Relaxed crystal structures

ErNbN2 (P63/mmc), relaxed in r2SCAN+rVV10:
{"group": "P6_3/mmc", "cell": {"a": 3.16, "c": 10.94}, "sites": [["Er", "2a", 0, 0, 0], ["Nb", "2c", "1/3", "2/3", 0.25], ["N", "4f", "1/3", "2/3", 0.6302]]}

NaCoO2 (P63/mmc), relaxed in r2SCAN+rVV10:
{"group": "P6_3/mmc", "cell": {"a": 2.868, "c": 10.37}, "sites": [["Na", "2c", "1/3", "2/3", 0.25], ["Co", "2a", 0, 0, 0], ["O", "4f", "1/3", "2/3", 0.5951]]}

NaRhO2 (P63/mmc), relaxed in r2SCAN+rVV10:
{"group": "P6_3/mmc", "cell": {"a": 3.101, "c": 10.322}, "sites": [["Na", "2c", "1/3", "2/3", 0.25], ["Rh", "2a", 0, 0, 0], ["O", "4f", "1/3", "2/3", 0.5998]]}
